Relaxed structures: amorphous As22Sb18Se41S19

A learned potential made each cell by melting and quenching, and DFT then relaxed it at 0 K.

A cell of the glass, with its volume free (22 As, 19 S, 18 Sb and 41 Se atoms), relaxed in r2SCAN+rVV10:
100
Lattice="14.2822 0 0 0 14.2822 0 0 0 14.2822" pbc="T T T"
S 6.036 9.405 0.122
S 13.41 4.68 0.484
As 1.432 13.523 0.459
Se 10.645 0.508 0.564
S 10.699 6.391 0.695
As 6.186 11.599 0.763
Se 7.172 1.327 0.855
S 2.344 9.266 0.935
Se 2.66 4.633 1.008
Sb 9.315 10.699 1.147
Sb 0.65 7.418 1.212
Se 12.999 9.211 1.312
As 12.344 13.371 1.386
As 6.961 3.645 1.514
Sb 0.643 3.14 1.711
S 5.2 6.688 1.663
As 11.076 8.09 2.158
As 2.719 12.339 2.187
Sb 4.151 8.769 2.551
S 7.351 11.056 2.645
Se 10.82 12.079 2.758
Se 8.857 4.06 2.932
As 6.816 0.312 3.034
As 3.953 5.338 2.985
Se 2.6 0.296 3.214
Se 12.966 0.546 3.299
Se 0.705 11.589 3.272
As 12.177 4.53 3.422
S 0.147 4.492 3.71
Se 2.643 7.112 3.947
Se 8.966 0.623 4.117
Se 11.978 6.863 4.085
Se 5.877 2.208 4.214
As 0.585 13.766 4.386
Sb 8.66 7.099 4.723
As 8.176 2.827 4.888
S 6.158 7.237 4.957
Se 9.159 9.635 5.254
Se 11.258 3.85 5.544
Se 12.725 10.376 5.684
S 0.382 2.321 5.998
S 3.698 10.29 6.038
Sb 4.487 12.578 6.04
Sb 0.439 8.789 6.271
Sb 12.368 1.58 6.523
S 6.803 11.887 6.457
As 10.933 9.256 6.81
Se 10.031 12.837 6.754
Se 5.625 4.088 6.98
S 13.577 6.735 7.013
Se 8.819 6.169 7.126
As 7.847 13.805 7.094
Sb 6.179 6.678 7.292
Sb 1.623 0.784 7.482
Se 3.565 7.033 7.739
S 8.985 2.328 7.964
Se 13.975 13.508 7.965
As 9.836 11.001 8.29
As 6.771 2.595 8.487
Sb 3.969 9.465 8.451
Se 4.182 13.421 8.511
Se 6.619 8.841 8.616
Se 12.52 3.066 8.752
Se 0.817 9.501 8.78
Sb 14.039 7.132 9.403
Se 11.549 12.131 9.548
As 5.936 12.09 9.582
Se 7.751 13.626 9.573
Se 1.311 1.948 9.823
Sb 10.071 3.628 9.798
Se 11.621 8.101 9.834
Sb 13.224 0.873 10.291
Se 6.99 4.218 10.268
Se 4.378 1.803 10.69
Se 3.042 5.202 10.678
As 12.598 10.646 11.132
Se 10.065 1.572 11.37
Se 12.28 5.068 11.534
S 3.594 8.988 11.499
Sb 3.002 13.778 11.579
Se 9.176 7.091 11.883
Sb 6.046 9.237 11.88
Se 5.274 12.51 11.883
As 6.398 2.616 12.024
As 3.061 3.292 12.141
S 6.136 6.824 12.126
As 11.423 7.828 12.267
Se 13.411 12.734 12.269
S 10.878 10.15 12.49
S 13.711 1.87 12.671
As 0.065 4.82 12.672
Sb 3.678 6.802 12.692
Se 0.631 7.268 12.839
Se 1.168 11.773 13.038
S 4.991 3.796 13.301
Sb 11.462 2.611 13.361
Se 8.317 4.248 13.836
Se 8.118 12.379 13.818
S 3.243 0.343 13.884
As 8.53 6.665 14.182

A cell of the glass, with its volume free (22 As, 19 S, 18 Sb and 41 Se atoms), relaxed in r2SCAN+rVV10:
100
Lattice="14.2284 0 0 0 14.2284 0 0 0 14.2284" pbc="T T T"
Se 13.496 4.042 0.073
Se 3.978 7.778 0.128
Se 0.954 12.128 0.138
Se 9.208 0.16 0.515
S 6.039 11.419 0.595
S 13.114 0.878 0.741
Se 2.776 4.896 1.135
As 2.547 2.529 1.605
As 5.156 4.811 1.598
S 7.604 7.659 1.562
As 14.192 10.608 1.812
Sb 3.92 10.923 1.78
Se 12.096 11.958 1.77
Sb 10.321 2.184 1.861
Se 4.893 2.453 2.126
Se 3.869 13.477 2.447
Se 11.453 5.835 2.46
As 7.574 9.577 2.762
As 1.493 13.772 2.764
As 7.252 0.344 3.017
As 13.786 5.629 3.035
Se 1.723 8.216 3.086
S 8.303 2.347 3.312
Se 13.737 3.229 3.466
Se 8.704 12.715 3.633
Sb 7.884 6.262 3.653
Se 5.3 9.831 3.685
Se 1.274 11.522 3.719
Se 5.355 5.666 3.884
As 1.87 2.99 3.971
Se 12.306 9.356 4.019
Se 11.222 0.593 4.704
S 8.151 8.494 4.707
Sb 11.192 7.115 4.822
Se 1.693 0.762 4.875
Sb 12.597 12.617 5.046
Sb 0.438 8.597 5.159
Se 6.193 0.557 5.269
S 13.529 6.228 5.311
Se 10.745 3.985 5.773
As 6.672 2.867 6.067
S 2.844 6.525 6.077
Sb 8.751 13.437 6.183
Sb 12.609 2.166 6.305
Sb 4.662 8.182 6.453
S 7.388 11.314 6.58
Se 10.758 11.465 6.644
Se 7.845 5.857 6.813
Sb 4.477 12.232 6.755
Se 4.383 3.019 6.869
Se 2.967 10.095 7.034
Se 13.814 13.414 7.243
S 1.069 3.863 7.436
S 7.833 2.196 7.875
Se 11.113 7.135 7.982
Se 2.759 13.96 7.967
As 8.752 7.736 8.054
Sb 9.76 3.818 8.162
Sb 2.828 5.513 8.302
As 4.62 1.149 8.489
Se 11.407 1.743 8.578
Se 13.637 10.296 8.616
As 12.171 12.176 8.563
As 13.832 4.792 8.858
S 4.732 7.705 8.901
As 7.46 11.21 8.851
Se 0.713 6.944 9.116
Se 5.318 12.232 9.217
S 8.896 13.016 9.189
Sb 6.132 5.709 9.495
S 10.18 9.974 9.949
Sb 12.207 8.591 10.018
As 1.391 1.716 10.212
Se 8.24 6.961 10.303
As 7.621 0.204 10.478
Se 3.746 2.155 10.498
Se 0.581 3.873 10.908
Se 9.71 1.352 11.167
Se 2.058 9.53 11.306
S 5.64 9.571 11.626
S 5.037 5.893 11.73
Sb 10.441 11.416 11.966
S 3.682 12.573 12.087
Se 7.474 12.713 12.156
Se 1.095 0.981 12.517
Sb 2.191 7.202 12.47
Sb 13 5.93 12.567
Se 12.652 10.103 12.627
S 6.55 2.222 12.693
As 3.803 10.399 12.721
As 5.936 7.684 12.862
As 13.181 2.034 12.989
Se 10.628 6.89 13
As 8.559 1.9 13.175
S 9.298 10.032 13.641
Sb 5.398 13.483 13.627
As 12.965 13.047 14.026
S 9.562 3.607 14.128
Se 0.117 7.488 14.138
As 11.203 8.908 14.211

A cell of the glass, with its volume free (22 As, 19 S, 18 Sb and 41 Se atoms), relaxed in r2SCAN+rVV10:
100
Lattice="14.1452 0 0 0 14.1452 0 0 0 14.1452" pbc="T T T"
Sb 10.459 5.815 0.047
Se 3.653 11.848 0.071
S 7.862 11.201 0.545
Se 11.714 12.606 0.518
Se 12.849 6.857 0.737
Sb 6.788 13.426 0.931
Se 3.153 5.031 1.069
Sb 1.824 2.828 1.309
S 0.239 9.888 1.497
Se 0.893 13.5 1.649
As 12.3 9.128 1.674
Se 8.586 8.076 1.819
Se 11.085 3.188 1.913
As 8.729 3.595 2.04
Se 4.883 9.1 2.198
S 8.758 14.023 2.322
As 3.822 11.32 2.452
Se 5.805 1.983 2.636
S 14.031 3.749 2.756
S 5.526 12.687 2.948
As 13.711 5.904 3.038
Sb 7.636 10.172 3.197
As 8.045 1.683 3.451
Se 5.798 6.043 3.508
As 13.901 12.549 3.587
S 12.233 14.139 3.564
Se 10.171 11.159 3.7
As 8.165 6.739 3.767
S 12.667 8.526 3.829
Se 11.648 6.087 4.347
Se 2.62 6.877 4.373
As 4.754 8 4.427
Se 2.982 3.352 4.841
Se 10.588 3.854 5.011
Sb 14.126 1.663 5.243
S 7.888 8.462 5.176
Se 1.29 13.573 5.18
Sb 5.375 2.41 5.306
S 1.418 10.194 5.52
Sb 10.861 13.36 5.459
Sb 10.942 9.582 5.58
S 6.192 11.157 5.734
As 1.082 8.01 5.825
S 4.618 0.164 5.971
As 8.64 4.769 6.132
Se 12.539 11.587 6.337
As 6.588 13.291 6.383
Se 1.679 2.884 6.802
Se 12.164 1.339 7.009
Sb 3.012 11.316 7.12
As 4.529 5.532 7.356
S 9.596 6.359 7.408
Se 9.365 11.123 7.485
Se 8.461 2.867 7.701
Se 4.007 9.023 7.841
Se 4.636 3.19 8.129
Sb 6.951 10.256 8.14
As 1.893 7.972 8.199
S 2.615 5.85 8.527
Se 6.051 12.625 8.674
S 6.088 6.411 8.834
Sb 10.842 4.855 8.942
Se 1.122 11.681 8.935
Se 12.412 6.969 9.212
As 13.067 0.776 9.314
As 6.765 3.648 9.349
As 10.34 10.105 9.511
Se 14.091 2.929 9.586
S 3.437 0.121 10.072
Sb 9.405 13.591 10.106
Se 11.012 1.524 10.358
Se 11.525 12.009 10.451
Se 7.079 1.596 10.696
S 9.031 4.944 10.7
Se 8.258 10.355 10.663
As 4.854 6.65 10.769
As 8.622 7.154 10.806
As 2.212 12.509 10.924
Se 4.738 10.908 11.034
As 1.959 8.456 11.328
Se 4.34 4.337 11.353
Sb 1.611 2.165 11.604
As 13.035 6.991 11.555
Se 13.79 9.313 11.617
Se 1.196 6.202 11.693
Sb 5.274 14.1 11.717
Se 0.342 14.035 11.801
Se 6.695 7.09 12.287
Se 11.699 4.315 12.499
S 8.866 13.603 12.511
Se 10.125 7.91 12.593
Sb 9.924 11.447 13.118
As 4.801 9.943 13.186
S 3.097 8.398 13.293
S 0.319 3.044 13.542
Se 4.089 1.561 13.69
Sb 10.882 2.084 13.667
Sb 5.132 3.982 13.839
Se 8.318 2.748 13.954
Sb 14.114 11.798 14.023

A cell of the glass, with its volume free (22 As, 19 S, 18 Sb and 41 Se atoms), relaxed in r2SCAN+rVV10:
100
Lattice="14.1692 0 0 0 14.1692 0 0 0 14.1692" pbc="T T T"
Se 2.721 11.009 0.079
S 5.882 9.643 0.418
Se 12.296 11.578 0.532
S 12.791 1.279 0.636
Sb 3.11 4.883 0.645
Se 8.658 12.779 0.57
As 13.673 5.991 0.707
Sb 0.652 14.012 0.757
Sb 7.592 4.001 0.992
As 13.259 8.983 1.087
S 0.765 4.243 1.291
Sb 3.5 8.849 1.331
As 10.602 6.932 1.452
Se 4.647 13.26 1.491
As 10.052 11.061 1.562
As 6.152 0.875 1.948
Se 2.116 1.51 2.158
Se 12.012 5.09 2.201
S 9.528 1.583 2.392
Se 0.863 9.322 2.522
Sb 11.739 0.291 2.641
S 11.706 8.595 2.666
As 8.247 13.912 2.674
Se 8.631 6.847 2.801
S 3.7 5.697 2.884
Se 0.113 12.833 3.113
Sb 7.858 9.597 3.451
Sb 1.426 6.087 3.881
S 12.819 2.003 4.045
S 9.895 4.081 4.097
Se 5.605 8.47 4.068
Sb 0.812 0.878 4.373
As 6.832 3.45 4.536
Se 6.672 11.823 4.759
S 10.38 12.322 4.881
S 3.255 11.17 4.987
As 4.374 3.04 5.096
Se 1.394 3.884 5.314
As 10.136 2.365 5.56
S 9.043 9.102 5.561
Se 6.932 5.57 5.68
Sb 10.095 5.919 5.741
As 5.166 10.195 5.734
Sb 12.286 10.949 5.657
Se 4.553 0.667 5.797
Se 2.742 7.383 5.756
Sb 1.499 9.638 5.804
Se 12.779 6.572 5.926
Se 7.737 1.793 5.97
S 13.672 12.827 6.526
Sb 8.963 11.32 6.691
S 4.109 4.107 7.055
Sb 13.675 4.451 7.08
Se 2.859 0.669 7.539
Se 10.427 3.888 7.451
Se 10.544 0.113 7.639
As 6.176 4.665 7.83
As 6.906 7.955 7.823
Se 11.245 10.409 7.971
S 2.085 9.47 8.242
Se 6.077 12.708 8.373
Se 8.88 6.674 8.504
As 12.61 13.219 8.536
Sb 5.166 0.953 8.667
S 5.332 6.569 8.781
Se 13.643 1.236 8.911
Se 0.926 5.727 8.893
As 13.741 7.695 8.86
As 2.8 11.464 8.994
Sb 9.157 1.481 9.343
S 7.448 9.551 9.376
S 11.818 6.72 9.882
As 1.436 0.416 10.022
As 9.373 8.426 10.102
Se 0.876 12.246 10.362
Se 3.997 10.277 10.695
S 10.761 2.462 10.933
Sb 5.99 11.921 10.899
Se 0.306 8.519 11.03
Se 8.58 13.791 11.082
Se 4.399 14.131 11.125
Se 7.274 3.829 11.18
Se 3.84 3.903 11.313
As 9.317 5.082 11.555
Se 12.206 13.532 11.644
As 5.691 5.488 11.836
As 12.479 7.463 11.913
Se 8.346 7.282 12.032
Se 1.159 1.576 12.158
Se 9.535 10.937 12.245
As 11.977 11.281 12.269
Se 13.145 5.267 12.638
Sb 10.248 0.804 12.736
Sb 3.727 1.882 12.926
Se 2.652 7.16 13.619
Se 9.784 4.371 13.831
Se 6.811 1.764 13.939
As 5.052 11.548 13.882
Se 9.56 9.414 14.02
S 6.036 5.623 14.116

A cell of the glass, with its volume free (22 As, 19 S, 18 Sb and 41 Se atoms), relaxed in r2SCAN+rVV10:
100
Lattice="14.2599 0 0 0 14.2599 0 0 0 14.2599" pbc="T T T"
S 13.176 12.881 0.034
S 3.204 7.134 0.072
Se 11.292 7.384 0.259
Se 7.61 9.118 0.278
Se 2.8 2.118 0.514
As 8.352 5.146 0.629
As 3.625 14.142 0.756
Sb 4.453 5.165 0.951
As 5.343 9.505 1.143
S 9.817 0.377 1.247
Se 7.218 3.218 1.325
Sb 1.261 7.857 1.369
Sb 7.55 12.711 1.35
As 13.751 4.491 1.53
S 2.186 10.152 1.558
S 13.329 2.291 1.788
S 12.77 9.934 1.938
As 12.585 12.299 2.132
S 5.602 11.417 2.337
Sb 10.479 8.13 2.61
Se 9.696 5.539 2.735
S 6.544 0.263 2.835
Se 1.553 4.711 2.81
Se 5.607 6.586 2.885
S 9.154 11.683 2.956
Se 0.544 12.914 2.994
Sb 9.887 2.055 3.075
As 1.24 10.622 3.55
As 7.739 10.216 3.929
Se 12.26 6.94 4.066
Se 11.689 0.635 4.319
Se 7.881 0.928 4.418
S 2.839 1.369 4.415
As 6.187 4.792 4.41
Sb 0.885 2.848 4.619
S 3.142 10.899 4.736
As 8.413 5.757 4.913
Se 1.146 7.673 5.16
As 13.233 8.805 5.261
Se 6.554 11.596 5.525
Se 9.48 9.617 5.633
As 10.218 13.415 5.566
Se 9.211 3.774 6.007
Sb 2.027 13.874 6.003
S 2.041 4.245 6.345
S 12.696 4.156 6.293
Se 5.86 6.082 6.471
Se 12.184 12.369 6.606
Sb 2.601 9.347 6.661
As 8.432 11.309 7.002
Se 0.106 1.08 7.059
S 0.691 10.814 7.142
S 9.699 0.533 7.312
Sb 0.167 5.606 7.334
Se 12.322 8.046 7.344
As 10.866 4.885 7.444
Se 3.715 0.07 7.951
Sb 4.952 4.292 8.216
Se 7.3 9.861 8.615
Sb 11.643 13.981 8.595
Sb 1.912 2.088 8.676
Sb 13.726 9.647 8.96
As 9.406 8.903 9.128
Se 10.761 3.181 9.157
Se 7.261 3.638 9.246
S 1.263 7.997 9.242
Se 8.442 6.709 9.425
Se 4.016 10.833 9.469
S 4.455 6.308 9.579
As 2.157 12.402 9.731
Se 0.441 4.337 9.764
Se 10.271 12.181 9.92
Se 6.639 0.439 10.253
Se 0.765 0.822 10.768
Se 11.976 6.61 10.802
Se 3.993 3.012 11.045
Sb 12.417 4.051 10.995
Sb 2.678 9.145 11.03
As 6.406 2.603 11.258
S 1.053 10.948 11.264
Se 12.173 11.872 11.26
As 2.888 14.095 11.412
As 3.788 5.397 11.547
As 9.653 6.651 11.528
Se 9.714 9.087 11.593
As 5.682 13.103 11.837
S 7.596 11.927 11.952
Sb 6.727 9.595 12.141
Se 11.303 0.997 12.292
Se 5.795 5.731 12.911
As 11.188 13.022 13.146
Se 0.215 8.284 13.271
Se 4.518 10.488 13.349
Se 2.232 12.994 13.426
Se 0.378 4.34 13.497
Sb 9.006 1.733 13.585
Se 5.703 0.357 13.763
Sb 0.373 1.737 13.924
Se 10.257 3.981 13.871
As 12.457 9.441 13.964

A cell of the glass, with its volume free (22 As, 19 S, 18 Sb and 41 Se atoms), relaxed in r2SCAN+rVV10:
100
Lattice="14.1437 0 0 0 14.1437 0 0 0 14.1437" pbc="T T T"
Sb 13.276 9.301 0.033
Se 7.009 14.098 0.113
Sb 9.433 11.259 0.176
Se 0.25 0.452 0.315
Sb 4.304 3.412 0.284
As 12.502 1.858 0.881
As 8.428 1.793 1.029
Se 7.186 9.614 0.953
S 3.822 0.111 1.212
As 8.934 6.715 1.239
As 5.242 10.951 1.432
S 0.159 11.071 1.461
S 2.284 3.527 1.741
As 12.516 12.423 1.666
Se 10.015 4.627 1.837
As 13.941 5.787 1.834
Se 12.345 7.556 1.837
Se 3.806 9.111 2.147
Sb 1.833 1.177 2.315
Se 10.806 10.823 2.443
S 9.797 0.613 2.477
As 6.911 6.744 2.705
Se 6.411 4.382 2.846
Se 13.272 2.642 3.078
S 1.432 6.646 3.12
Sb 8.021 13.132 3.199
S 6.281 0.753 3.259
Se 3.021 12.229 4.082
Sb 9.556 4.876 4.416
S 8.379 7.064 4.431
Sb 12.431 0.555 4.544
Se 14.024 8.851 4.498
Sb 3.443 9.709 4.604
As 11.705 8.078 4.808
Se 13.298 11.007 4.829
Sb 1.723 5.135 5.096
Se 11.953 5.713 5.129
Se 5.966 10.277 5.101
Se 4.073 2.511 5.28
Sb 5.773 4.514 5.436
As 5.873 0.839 5.496
Se 3.884 6.42 5.542
S 8.441 13.227 5.597
S 10.969 2.184 5.696
S 7.605 2.316 5.878
Sb 9.505 10.974 6.041
Se 0.132 0.398 6.329
Se 3.392 12.865 6.297
As 5.548 11.752 6.935
S 11.239 12.448 6.965
Se 0.451 6.16 7.189
Se 11.346 8.588 7.198
As 0.091 2.575 7.436
Sb 12.919 10.654 7.493
As 11.764 2.979 7.599
Se 8.817 5.092 7.708
Sb 7.64 2.699 8.335
Se 6.327 7.624 8.289
Se 4.14 10.395 8.399
Se 8.415 10.692 8.423
Se 5.692 0.479 8.458
Se 5.402 4.094 8.47
As 4.027 2.122 8.602
Sb 2.404 7.227 8.588
Se 11.15 1.074 8.974
Se 0.938 12.455 9.19
As 7.853 6.185 9.586
As 9.81 12.237 9.581
Se 0.435 8.702 9.705
Se 0.354 2.086 9.758
As 5.735 9.31 9.918
Se 9.665 7.579 10.237
Se 11.716 10.745 10.161
Se 2.45 5.23 10.277
As 1.766 10.561 10.502
Se 11.326 4.114 10.674
As 13.261 12.599 10.838
As 12.298 1.926 10.879
As 4.411 1.912 11.129
S 4.073 8.352 11.177
Sb 4.72 5.936 11.444
Se 4.876 13.721 11.507
Se 8.465 12.07 11.63
S 6.148 3.009 11.836
Sb 7.886 0.622 11.942
Sb 8.121 8.398 12.238
S 0.34 11.303 12.194
Se 12.922 6.692 12.482
Se 2.632 2.497 12.564
As 11.547 4.746 13.017
S 10.207 9.183 13.227
S 9.648 1.886 13.256
Se 8.05 5.981 13.292
Sb 2.979 13.311 13.287
Se 4.253 10.991 13.369
S 13.332 3.423 13.573
Se 11.619 12.687 13.563
As 0.856 6.18 13.659
S 4.054 5.837 13.836
S 1.397 8.341 13.863
